Relaxed crystal structures

HoNi2P2 (I4/mmm), relaxed in r2SCAN:
{"group": "I4/mmm", "cell": {"a": 3.851, "c": 9.271}, "sites": [["Ho", "2a", 0, 0, 0], ["Ni", "4d", 0, 0.5, 0.25], ["P", "4e", 0, 0, 0.3765]]}
